Relaxed structures from a DFT study of an adlayer of CH3C on Mo/Si-terminated tetragonal MoSi2(110)

They can include metastable forms and reference structures, such as a clean host or a free molecule. Learned potentials proposed many of the starting structures, and made any amorphous part.

A slab (C26H39Mo28Si56), relaxed in rev-vdW-DF2 with the first 42 atoms held:
149
Lattice="12.0174 0 0 -6.0044 10.4182 0 0 0 25" pbc="T T F"
Si 10.746 0.245 6
Mo 8.155 0.744 6
Si 5.564 1.243 6
Si 3.021 1.733 6
Mo 0.43 2.232 6
Si 9.857 2.732 6
Si 7.314 3.222 6
Mo 4.723 3.721 6
Si 2.132 4.22 6
Si -0.411 4.71 6
Mo -3.002 5.209 6
Si 6.424 5.708 6
Si 3.881 6.198 6
Mo 1.29 6.697 6
Si -1.301 7.197 6
Si -3.844 7.686 6
Mo 5.583 8.186 6
Si 2.992 8.685 6
Si 0.449 9.175 6
Mo -2.142 9.674 6
Si -4.733 10.173 6
Mo 0 0 8.274
Si 9.426 0.499 8.274
Si 6.884 0.989 8.274
Mo 4.293 1.488 8.274
Si 1.702 1.988 8.274
Si -0.841 2.477 8.274
Mo 8.585 2.977 8.274
Si 5.994 3.476 8.274
Si 3.451 3.966 8.274
Mo 0.86 4.465 8.274
Si -1.731 4.964 8.274
Si 7.744 5.454 8.274
Mo 5.153 5.953 8.274
Si 2.562 6.452 8.274
Si 0.019 6.942 8.274
Mo -2.572 7.441 8.274
Si 6.854 7.941 8.274
Si 4.312 8.431 8.274
Mo 1.721 8.93 8.274
Si -0.871 9.429 8.274
Si -3.413 9.919 8.274
Si 2.163 4.194 10.412
Si -0.446 4.706 10.408
Si 10.716 0.242 10.543
Si 3.036 1.665 10.525
Mo 0.432 2.265 10.498
Si 9.829 2.714 10.514
Mo 4.706 3.727 10.505
Mo -2.986 5.224 10.532
Si 3.905 6.211 10.524
Mo 1.276 6.639 10.483
Si -1.333 7.234 10.542
Mo 5.538 8.197 10.513
Si 3.004 8.676 10.547
Mo -2.097 9.672 10.54
Mo 8.165 0.733 10.59
Si 5.604 1.26 10.588
Si 7.303 3.256 10.633
Si 0.449 9.192 10.578
Si -4.722 10.134 10.622
Si 6.435 5.735 10.672
Si -3.89 7.736 10.781
Si 1.777 2.053 12.608
Si -0.825 2.637 12.594
Si 2.539 6.247 12.593
Si -0.005 6.705 12.589
Mo 4.323 1.606 12.71
Si 3.377 3.921 12.69
Si -1.689 4.958 12.673
Mo 1.733 8.81 12.732
Mo 8.663 3.117 12.768
Mo 5.039 5.763 12.805
Mo 5.929 10.4 12.784
Si 9.356 0.384 12.883
Mo 0.856 4.417 12.863
Mo -2.538 7.395 12.9
Si -0.811 9.522 12.895
Si 4.576 8.327 12.962
Si 6.982 1.066 13.215
Si 6.057 3.381 13.195
Si 7.618 5.566 13.158
C 10.401 1.588 13.833
C -0.273 7.984 13.815
C 1.68 0.744 13.887
C 3.315 7.315 13.869
Si -3.015 9.812 13.868
Si 7.183 7.859 14.008
C 4.51 3.743 14.135
C -2.853 5.134 14.1
C 2.027 10.198 14.204
C 4.612 0.244 14.307
C 5.769 9.12 14.344
C 7.302 2.569 14.351
C 6.385 6.251 14.46
C 0.856 4.412 14.708
C -3.36 8.396 14.941
C 10.522 1.877 15.305
C 3.177 6.943 15.326
C -0.153 7.71 15.289
C 1.7 1.165 15.355
H 2.48 6.101 15.416
H 1.314 2.183 15.474
H -1.655 2.943 15.494
H 0.861 7.384 15.543
C 4.12 3.663 15.584
C -2.48 5.143 15.553
H -0.832 6.907 15.591
H -0.498 1.641 15.683
H 3.286 2.965 15.713
H -1.401 4.988 15.658
H 4.129 6.614 15.748
C 2.213 10.04 15.682
C 5.001 0.401 15.757
H 2.718 1.156 15.769
C 7.368 2.737 15.841
C 5.531 9.196 15.837
H 6.073 0.277 15.922
H 9.805 1.322 15.913
C 6.322 5.968 15.949
H -0.386 8.585 15.898
H 3.236 9.708 15.886
H 1.116 0.486 15.985
H 3.78 4.631 15.971
H -2.712 6.1 16.025
H 2.796 7.751 15.961
H 4.733 1.393 16.14
H 7.14 3.776 16.104
H 9.042 4.364 16.14
H 1.551 9.273 16.107
H 5.169 10.183 16.148
H 4.932 3.322 16.238
C 0.835 4.439 16.183
H 5.662 5.142 16.213
H 4.803 8.455 16.19
H 8.058 0.538 16.261
H 8.351 2.519 16.276
H 6.636 2.122 16.38
H 7.315 5.731 16.359
C -3.163 8.273 16.448
H 6.455 9.008 16.402
H -1.509 10.093 16.409
H 5.975 6.838 16.526
H 0.094 3.731 16.59
H 1.814 4.171 16.61
H 0.575 5.442 16.562
H -2.138 8.039 16.768
H -3.813 7.514 16.906
H -3.423 9.229 16.938

A slab (C28H42Mo28Si56), relaxed in rev-vdW-DF2 with the first 42 atoms held:
154
Lattice="12.0174 0 0 -6.0044 10.4182 0 0 0 25" pbc="T T F"
Si 10.746 0.245 6
Mo 8.155 0.744 6
Si 5.564 1.243 6
Si 3.021 1.733 6
Mo 0.43 2.232 6
Si 9.857 2.732 6
Si 7.314 3.222 6
Mo 4.723 3.721 6
Si 2.132 4.22 6
Si -0.411 4.71 6
Mo -3.002 5.209 6
Si 6.424 5.708 6
Si 3.881 6.198 6
Mo 1.29 6.697 6
Si -1.301 7.197 6
Si -3.844 7.686 6
Mo 5.583 8.186 6
Si 2.992 8.685 6
Si 0.449 9.175 6
Mo -2.142 9.674 6
Si -4.733 10.173 6
Mo 0 0 8.274
Si 9.426 0.499 8.274
Si 6.884 0.989 8.274
Mo 4.293 1.488 8.274
Si 1.702 1.988 8.274
Si -0.841 2.477 8.274
Mo 8.585 2.977 8.274
Si 5.994 3.476 8.274
Si 3.451 3.966 8.274
Mo 0.86 4.465 8.274
Si -1.731 4.964 8.274
Si 7.744 5.454 8.274
Mo 5.153 5.953 8.274
Si 2.562 6.452 8.274
Si 0.019 6.942 8.274
Mo -2.572 7.441 8.274
Si 6.854 7.941 8.274
Si 4.312 8.431 8.274
Mo 1.721 8.93 8.274
Si -0.871 9.429 8.274
Si -3.413 9.919 8.274
Si 5.58 1.242 10.435
Si 10.75 0.236 10.533
Si 2.992 1.663 10.536
Mo 0.426 2.294 10.525
Si 9.855 2.734 10.546
Si 7.364 3.235 10.532
Si 2.147 4.229 10.505
Si -0.443 4.743 10.463
Mo -2.98 5.197 10.526
Mo 1.291 6.658 10.548
Mo 5.536 8.187 10.515
Si 3.022 8.692 10.533
Si 0.422 9.148 10.477
Mo -2.106 9.704 10.455
Mo 8.178 0.764 10.551
Mo 4.697 3.663 10.593
Si 3.911 6.202 10.599
Si -1.358 7.238 10.557
Si -4.726 10.108 10.593
Si 6.446 5.753 10.703
Si -3.925 7.723 10.877
Mo 1.706 9.046 12.639
Si 6.79 0.985 12.656
Si 1.759 2.064 12.658
Si -0.778 2.718 12.673
Si 6.203 3.507 12.693
Si 2.615 6.661 12.734
Si -0.062 6.802 12.654
Si -0.819 9.504 12.694
Si 9.486 0.378 12.85
Mo 4.354 1.389 12.84
Si -1.843 4.984 12.787
Mo 5.981 10.407 12.788
Si 3.511 3.738 12.858
Mo 5.073 5.739 12.908
Mo 8.569 2.777 13.014
Mo 0.796 4.518 13.009
Mo -2.55 7.662 12.978
Si 4.642 8.336 13.046
C 10.617 1.525 13.84
C 2.906 5.213 13.755
C -0.156 8.202 13.839
Si -3.207 9.972 13.918
C 7.963 0.541 14.003
C 1.457 0.872 14.043
C 4.946 3.381 14.007
Si 7.186 7.757 14.043
C 3.019 8.051 13.979
Si 7.772 4.992 14.117
C -2.606 5.881 14.188
C 5.83 9.062 14.353
C 4.333 0.608 14.621
C 6.433 6.164 14.681
C 0.531 4.434 14.833
C 8.197 3.423 14.956
C -3.364 8.496 14.971
C 3.085 5.184 15.24
C 10.584 1.739 15.322
C -0.013 7.913 15.301
C 7.602 0.435 15.445
C 1.616 1.563 15.381
H 0.427 6.914 15.423
H 2.605 2.044 15.452
H 0.887 2.364 15.459
H -1.5 2.808 15.536
C 5.156 3.213 15.466
H 4.074 5.542 15.521
C 3.104 8.018 15.478
H 5.95 2.482 15.617
H 2.984 4.169 15.625
C -2.12 5.643 15.591
H 0.824 10.101 15.566
H -1.911 4.577 15.713
H 2.346 5.807 15.742
H -0.556 1.341 15.824
H 9.718 1.268 15.778
H 7.18 1.363 15.821
H -1.214 6.18 15.841
H 3.966 7.456 15.842
H -0.978 7.926 15.799
H 0.639 8.604 15.838
C 5.67 9.333 15.829
H 3.216 9.036 15.856
H 4.27 2.841 15.997
H 5.463 4.132 15.957
H 2.218 7.608 15.963
H 4.816 9.976 16.048
H 8.413 0.159 16.131
C 4.554 0.374 16.069
C 6.25 6.124 16.227
H -5.457 9.841 16.213
H 1.52 0.908 16.262
C 0.486 4.393 16.322
H -1.109 9.771 16.263
H -2.865 5.897 16.359
H 5.538 8.436 16.44
H 5.287 1.045 16.529
C 8.193 3.216 16.451
C -3.218 8.359 16.478
H 3.61 0.483 16.629
H 5.221 5.982 16.592
H -0.367 3.811 16.7
H 1.389 3.918 16.733
H 6.848 5.332 16.7
H 6.585 7.053 16.695
H 8.685 2.311 16.827
H 0.411 5.396 16.774
H 7.173 3.208 16.866
H -3.711 7.46 16.862
H -2.196 8.312 16.882
H 8.678 4.064 16.958
H -3.697 9.211 16.99

A slab (C28H42Mo28Si56), relaxed in rev-vdW-DF2 with the first 42 atoms held:
154
Lattice="12.0174 0 0 -6.0044 10.4182 0 0 0 25" pbc="T T F"
Si 10.746 0.245 6
Mo 8.155 0.744 6
Si 5.564 1.243 6
Si 3.021 1.733 6
Mo 0.43 2.232 6
Si 9.857 2.732 6
Si 7.314 3.222 6
Mo 4.723 3.721 6
Si 2.132 4.22 6
Si -0.411 4.71 6
Mo -3.002 5.209 6
Si 6.424 5.708 6
Si 3.881 6.198 6
Mo 1.29 6.697 6
Si -1.301 7.197 6
Si -3.844 7.686 6
Mo 5.583 8.186 6
Si 2.992 8.685 6
Si 0.449 9.175 6
Mo -2.142 9.674 6
Si -4.733 10.173 6
Mo 0 0 8.274
Si 9.426 0.499 8.274
Si 6.884 0.989 8.274
Mo 4.293 1.488 8.274
Si 1.702 1.988 8.274
Si -0.841 2.477 8.274
Mo 8.585 2.977 8.274
Si 5.994 3.476 8.274
Si 3.451 3.966 8.274
Mo 0.86 4.465 8.274
Si -1.731 4.964 8.274
Si 7.744 5.454 8.274
Mo 5.153 5.953 8.274
Si 2.562 6.452 8.274
Si 0.019 6.942 8.274
Mo -2.572 7.441 8.274
Si 6.854 7.941 8.274
Si 4.312 8.431 8.274
Mo 1.721 8.93 8.274
Si -0.871 9.429 8.274
Si -3.413 9.919 8.274
Si 5.58 1.243 10.434
Si 10.75 0.237 10.532
Si 2.992 1.664 10.536
Mo 0.426 2.294 10.526
Si 9.856 2.734 10.547
Si 7.365 3.235 10.532
Si 2.147 4.23 10.505
Si -0.442 4.744 10.463
Mo -2.979 5.198 10.526
Mo 1.291 6.658 10.548
Mo 5.537 8.188 10.515
Si 3.022 8.693 10.534
Si 0.422 9.149 10.476
Mo -2.106 9.705 10.455
Mo 8.178 0.765 10.551
Mo 4.698 3.663 10.593
Si 3.912 6.202 10.599
Si -1.357 7.239 10.557
Si -4.726 10.109 10.592
Si 6.447 5.754 10.703
Si -3.925 7.722 10.878
Mo 1.705 9.048 12.639
Si 6.79 0.987 12.654
Si 1.76 2.066 12.657
Si -0.777 2.719 12.675
Si 6.202 3.506 12.694
Si 2.618 6.664 12.734
Si -0.06 6.804 12.654
Si -0.819 9.506 12.694
Si 9.487 0.378 12.85
Mo 4.354 1.391 12.84
Si -1.842 4.985 12.785
Mo 5.982 10.409 12.787
Si 3.51 3.741 12.858
Mo 5.076 5.74 12.908
Mo 8.569 2.777 13.015
Mo 0.798 4.519 13.009
Mo -2.549 7.662 12.978
Si 4.646 8.337 13.048
C 10.616 1.526 13.841
C 2.908 5.217 13.756
C -0.156 8.204 13.84
Si -3.205 9.972 13.918
C 7.963 0.54 14
C 1.459 0.873 14.041
C 4.945 3.384 14.007
Si 7.188 7.756 14.045
C 3.021 8.056 13.978
Si 7.772 4.991 14.118
C -2.605 5.88 14.188
C 5.835 9.063 14.353
C 4.335 0.608 14.62
C 6.433 6.164 14.682
C 0.534 4.435 14.834
C 8.197 3.421 14.957
C -3.362 8.495 14.971
C 3.087 5.189 15.241
C 10.585 1.738 15.323
C -0.008 7.915 15.301
C 7.6 0.437 15.443
C 1.621 1.565 15.379
H 2.608 2.049 15.446
H 0.437 6.917 15.42
H 0.887 2.362 15.459
H -1.502 2.807 15.54
C 5.156 3.215 15.466
H 4.076 5.549 15.521
C 3.11 8.024 15.477
H 5.952 2.486 15.616
H 2.987 4.174 15.627
C -2.113 5.641 15.588
H 0.819 10.106 15.563
H -1.909 4.574 15.71
H 2.348 5.812 15.742
H -0.553 1.341 15.823
H 9.721 1.264 15.781
H 7.179 1.366 15.816
H -1.201 6.173 15.829
H 3.973 7.461 15.838
H -0.972 7.922 15.803
H 0.643 8.607 15.837
C 5.677 9.335 15.83
H 3.224 9.043 15.853
H 4.271 2.842 15.998
H 5.463 4.134 15.957
H 2.225 7.616 15.965
H 8.409 0.159 16.13
C 4.555 0.375 16.068
H 4.823 9.976 16.052
C 6.254 6.124 16.228
H -5.45 9.845 16.21
H 1.53 0.91 16.261
C 0.49 4.393 16.322
H -1.108 9.772 16.262
H -2.852 5.901 16.36
H 5.549 8.438 16.442
H 5.289 1.046 16.527
C 8.194 3.216 16.452
C -3.214 8.357 16.478
H 3.612 0.485 16.628
H 5.224 5.982 16.595
H -0.363 3.812 16.701
H 1.393 3.918 16.733
H 6.851 5.331 16.701
H 6.589 7.053 16.695
H 8.684 2.31 16.829
H 0.415 5.396 16.773
H 7.174 3.211 16.869
H -3.705 7.457 16.861
H -2.191 8.314 16.881
H 8.683 4.063 16.957
H -3.696 9.207 16.991

A slab (C28H42Mo28Si56), relaxed in rev-vdW-DF2 with the first 42 atoms held:
154
Lattice="12.0174 0 0 -6.0044 10.4182 0 0 0 25" pbc="T T F"
Si 10.746 0.245 6
Mo 8.155 0.744 6
Si 5.564 1.243 6
Si 3.021 1.733 6
Mo 0.43 2.232 6
Si 9.857 2.732 6
Si 7.314 3.222 6
Mo 4.723 3.721 6
Si 2.132 4.22 6
Si -0.411 4.71 6
Mo -3.002 5.209 6
Si 6.424 5.708 6
Si 3.881 6.198 6
Mo 1.29 6.697 6
Si -1.301 7.197 6
Si -3.844 7.686 6
Mo 5.583 8.186 6
Si 2.992 8.685 6
Si 0.449 9.175 6
Mo -2.142 9.674 6
Si -4.733 10.173 6
Mo 0 0 8.274
Si 9.426 0.499 8.274
Si 6.884 0.989 8.274
Mo 4.293 1.488 8.274
Si 1.702 1.988 8.274
Si -0.841 2.477 8.274
Mo 8.585 2.977 8.274
Si 5.994 3.476 8.274
Si 3.451 3.966 8.274
Mo 0.86 4.465 8.274
Si -1.731 4.964 8.274
Si 7.744 5.454 8.274
Mo 5.153 5.953 8.274
Si 2.562 6.452 8.274
Si 0.019 6.942 8.274
Mo -2.572 7.441 8.274
Si 6.854 7.941 8.274
Si 4.312 8.431 8.274
Mo 1.721 8.93 8.274
Si -0.871 9.429 8.274
Si -3.413 9.919 8.274
Si 10.739 0.226 10.532
Si 3.005 1.709 10.497
Mo 0.399 2.228 10.543
Si 7.321 3.227 10.507
Mo 4.712 3.724 10.529
Si 2.123 4.213 10.47
Si -0.432 4.704 10.459
Si 3.868 6.209 10.52
Mo 1.271 6.652 10.495
Si -1.292 7.205 10.544
Mo 5.569 8.192 10.463
Si 2.997 8.656 10.501
Si 5.595 1.242 10.615
Si 9.829 2.728 10.593
Mo -2.995 5.211 10.562
Si -3.848 7.698 10.62
Si 0.456 9.194 10.609
Mo -2.105 9.661 10.573
Si -4.725 10.124 10.585
Mo 8.203 0.758 10.663
Si 6.434 5.752 10.654
Si 1.76 2.144 12.639
Si 4.376 8.43 12.605
Mo 4.245 1.667 12.683
Si -0.856 2.587 12.746
Si 6.031 3.507 12.721
Si -1.659 4.916 12.726
Mo 4.978 5.825 12.731
Si 2.488 6.27 12.713
Si -0.001 6.728 12.652
Mo 1.794 8.86 12.711
Si -3.388 9.825 12.719
Si 3.345 3.968 12.787
Mo 0.84 4.414 12.86
Mo 6.101 10.177 12.932
Si 9.447 0.385 12.984
Si 7.651 5.562 13.046
Mo -2.489 7.542 12.954
Si -0.713 9.539 13.021
Mo 8.43 3.133 13.061
Si 6.985 1.01 13.301
C 2.219 0.834 13.818
C 3.415 7.396 13.808
C 10.875 1.214 13.92
C -0.206 7.996 13.918
Si 7.198 8.044 13.892
C 4.697 3.666 14.017
C -2.779 5.375 14.074
C 5.356 0.603 14.171
C 6.413 6.424 14.211
C 2.118 10.24 14.257
C -3.13 8.171 14.748
C 6.224 9.417 14.736
C 8.187 2.941 14.884
C 1.706 4.645 14.899
C 0.534 4.15 15.143
C 3.612 7.756 15.248
C 2.182 1.126 15.29
C 0.111 7.61 15.348
H 3.991 8.771 15.28
C 10.748 1.595 15.357
H 10.314 2.593 15.414
H 0.312 6.533 15.421
H 2.861 1.951 15.531
H 5.88 2.83 15.519
C 4.949 3.387 15.461
C -2.378 5.365 15.508
H 3.619 5.43 15.53
H 1.197 1.481 15.594
C 5.26 0.428 15.673
H -1.513 6.015 15.654
C 6.509 6.025 15.672
H 4.353 7.135 15.749
H 1.018 8.112 15.688
H -2.07 4.363 15.793
H 6.836 4.989 15.757
H 2.699 7.72 15.847
C 2.162 10.286 15.755
H 2.44 0.267 15.911
H 10.112 0.935 15.942
H -0.302 1.624 15.861
H 4.178 2.765 15.929
C 2.667 5.096 15.927
H -0.519 9.819 15.972
H 4.275 0.68 16.071
H 8.036 0.879 16.127
H 5.05 4.264 16.097
H -0.674 7.857 16.066
H 5.968 1.055 16.222
H -3.154 5.68 16.21
H 5.557 6.096 16.224
H 7.223 6.642 16.238
C -2.908 8.395 16.2
C 6.013 9.386 16.207
H 1.37 9.685 16.215
H 3.088 9.908 16.199
C 8.052 3.004 16.369
H -2.204 9.206 16.413
H 2.212 5.913 16.514
H 5.043 9.797 16.515
C 0.125 3.979 16.587
H 2.843 4.272 16.639
H 6.088 8.377 16.639
H 7.966 4.032 16.748
H -2.478 7.497 16.672
H -5.252 10.014 16.71
H 7.167 2.477 16.756
H -0.84 3.525 16.808
H -3.828 8.615 16.758
H 8.926 2.562 16.878
H 0.898 3.367 17.091
H 0.145 4.967 17.085

A slab (C28H42Mo28Si56), relaxed in rev-vdW-DF2 with the first 42 atoms held:
154
Lattice="12.0174 0 0 -6.0044 10.4182 0 0 0 25" pbc="T T F"
Si 10.746 0.245 6
Mo 8.155 0.744 6
Si 5.564 1.243 6
Si 3.021 1.733 6
Mo 0.43 2.232 6
Si 9.857 2.732 6
Si 7.314 3.222 6
Mo 4.723 3.721 6
Si 2.132 4.22 6
Si -0.411 4.71 6
Mo -3.002 5.209 6
Si 6.424 5.708 6
Si 3.881 6.198 6
Mo 1.29 6.697 6
Si -1.301 7.197 6
Si -3.844 7.686 6
Mo 5.583 8.186 6
Si 2.992 8.685 6
Si 0.449 9.175 6
Mo -2.142 9.674 6
Si -4.733 10.173 6
Mo 0 0 8.274
Si 9.426 0.499 8.274
Si 6.884 0.989 8.274
Mo 4.293 1.488 8.274
Si 1.702 1.988 8.274
Si -0.841 2.477 8.274
Mo 8.585 2.977 8.274
Si 5.994 3.476 8.274
Si 3.451 3.966 8.274
Mo 0.86 4.465 8.274
Si -1.731 4.964 8.274
Si 7.744 5.454 8.274
Mo 5.153 5.953 8.274
Si 2.562 6.452 8.274
Si 0.019 6.942 8.274
Mo -2.572 7.441 8.274
Si 6.854 7.941 8.274
Si 4.312 8.431 8.274
Mo 1.721 8.93 8.274
Si -0.871 9.429 8.274
Si -3.413 9.919 8.274
Si 10.737 0.242 10.513
Si 2.981 1.671 10.462
Mo 0.409 2.279 10.477
Si 9.83 2.72 10.541
Si 2.142 4.228 10.485
Si -0.441 4.711 10.456
Mo -2.966 5.187 10.509
Si -1.314 7.221 10.527
Mo 5.559 8.197 10.492
Si 3.032 8.687 10.54
Si 0.432 9.183 10.53
Mo -2.116 9.67 10.502
Mo 8.17 0.75 10.582
Si 5.572 1.228 10.592
Si 7.329 3.229 10.553
Mo 4.705 3.736 10.591
Si 3.906 6.23 10.594
Mo 1.314 6.651 10.552
Si -4.704 10.103 10.603
Si 6.49 5.773 10.71
Si -3.858 7.685 10.677
Si 1.722 2.147 12.568
Si -0.831 2.666 12.63
Si -0.077 6.671 12.596
Mo 0.006 0.126 12.69
Mo 4.149 1.451 12.726
Si 6.054 3.532 12.698
Mo 1.699 8.928 12.692
Si 3.542 3.782 12.834
Si -1.853 4.921 12.787
Si 2.576 6.5 12.772
Si -0.865 9.463 12.84
Si 9.393 0.368 12.874
Mo 5.141 5.977 12.888
Mo -2.558 7.403 12.866
Si 4.75 8.54 12.862
Mo 8.457 2.877 13.035
Mo 0.783 4.433 13.083
Si -3.74 9.609 13.148
Si 6.804 0.893 13.217
C 2.15 0.886 13.839
C 10.453 1.531 13.841
C 3.465 7.735 13.828
C -0.342 7.98 13.813
C 2.932 5.089 13.894
C 4.849 2.959 13.996
Si 6.805 7.487 14.044
Si 7.566 5.022 14.057
C 5.226 0.398 14.193
C -2.709 5.742 14.205
C 2.008 10.235 14.236
C 5.995 9.161 14.302
C -3.55 8.291 14.525
C 8.088 3.227 14.895
C 0.498 4.319 14.891
C 6.319 6.002 15.018
C 2.127 1.373 15.272
C 10.637 1.933 15.273
H -1.428 3.02 15.33
C 0.004 7.756 15.258
C 3.398 7.775 15.331
H 2.857 2.175 15.415
C 5.22 2.952 15.424
C 3.087 4.99 15.389
H 0.456 6.759 15.369
H 1.16 1.819 15.519
C 4.923 0.071 15.622
H 5.982 2.178 15.563
C -2.264 5.582 15.633
H 0.734 8.487 15.598
H -1.72 9.611 15.639
C 8.108 0.029 15.711
H -0.409 1.626 15.666
H 5.655 3.903 15.717
H 2.902 3.966 15.72
H 4.093 5.255 15.701
H 2.42 7.481 15.717
H 3.593 8.774 15.694
H -1.297 6.046 15.811
H 4.142 7.129 15.787
C 5.811 9.546 15.752
H -2.152 4.523 15.875
H 2.385 5.63 15.925
H 4.875 10.09 15.901
H 2.357 0.605 16.015
H 7.646 0.972 16.007
H 9.882 1.543 15.952
H -0.84 7.828 15.951
C -3.437 8.363 16.038
H 9.139 0.053 16.081
H 4.408 2.724 16.13
H -5.419 10.228 16.088
H 4.375 0.855 16.152
H -0.204 10.256 16.235
H 1.628 9.648 16.301
C 8.024 3.244 16.399
C 0.438 4.246 16.373
H -2.974 5.987 16.366
H -2.465 8.016 16.413
H 5.808 8.695 16.445
H -3.588 9.37 16.443
C 6.102 6.003 16.534
H -4.183 7.729 16.532
H -0.507 3.832 16.747
H 7.277 2.567 16.837
H 8.993 2.95 16.831
H 1.238 3.603 16.772
H 7.799 4.235 16.813
H 0.549 5.239 16.844
H 5.564 5.133 16.945
H 5.546 6.883 16.887
H 7.063 6.031 17.074
